Computed properties of CaPdSiN (P4/nmm)

This crystal was built from CaRhSiN (P4/nmm; itself a constructed crystal) by replacing Rh by Pd.

Method
Structure relaxed by r2SCAN in our DFT code. Relaxed separately: the hybrid HSE06 (our DFT code) and PBEsol (our DFT code).

Computing times, on virtual CPUs of a shared AMD EPYC server
Method | k-points | One run
r2SCAN (our DFT code) | 9×9×4 | 47 s on 1 CPU
PBEsol (our DFT code) | 9×9×4 | 28 s on 1 CPU
MS-PBEl (VASP) | 9×9×4 | not given
TPSS (VASP) | 9×9×4 | not given
HSE06 (our DFT code) | 7×7×3 | 54 s on 2 CPUs
HISS+SOC (our DFT code) | 7×7×3 | 1.7 min on 8 CPUs
PBEsol+DMFT (w2dynamics) | 10×10×6 | not given
One run is the wall time to compute the 8-atom cell from scratch, at fixed geometry with those k-points, plus any analysis of its bands, orbitals and charges, which differs between methods. DMFT's k-points and times are for primitive cells, which can have fewer atoms, and one run covers its bands and all the iterations of its loop.

The resistivity is only the part that phonons cause in a perfect, ordered crystal, by the Boltzmann equation with harmonic phonons and no thermal expansion. In tests, half of 74 compounds measured 1.1 to 2 times r2SCAN's value, or 1.2 to 2.1 times PBEsol's, in part from their defects. A quarter measured more, carbides often several times as much, and a few about a third less than was computed. The mean over directions is the inverse of the mean conductivity, and is near a polycrystal's value. HSE06 tends to make a metal's bands too wide and its moments too large, so a GGA is often nearer to measurement.

Properties
Formation energy (eV/atom): r2SCAN gives −1.071, HSE06 gives −1.006, PBEsol gives −1.036
Volume per atom (Å³): r2SCAN gives 15.75, HSE06 gives 15.70, PBEsol gives 15.51
Resistivity from phonons at 300 K (mean over directions), in μΩ cm: r2SCAN gives 27.9, PBEsol gives 27.5
Bulk modulus (GPa): HSE06 gives 120, PBEsol gives 120

It has no band gap in r2SCAN, and the states at the Fermi level are mainly Si p and N p. It has none in HSE06 or HISS+SOC either. Dynamical mean-field theory (PBEsol+DMFT in w2dynamics; U = 5.2 eV and J = 0.7 eV on Pd d; a static U of 6 eV on N p) describes the paramagnet at 600 K. Such results depend on U and J, and some true Mott insulators stay metals. The paramagnet is a Fermi liquid. It has a mass enhancement of 1.0 and no large unscreened d moment.

Stability
At 0 K, r2SCAN finds no imaginary vibration in a supercell of 144 atoms.

Structure
The crystal is tetragonal (P4/nmm). Its primitive cell in extended XYZ format, in Å:
8
Lattice="3.8128 0 0 0 3.8128 0 0 0 8.667" pbc="T T T"
N 1.906 0 5.494
N 0 1.906 3.173
Si 1.906 0 7.166
Si 0 1.906 1.501
Ca 1.906 0 3.158
Ca 0 1.906 5.509
Pd 0 0 0
Pd 1.906 1.906 0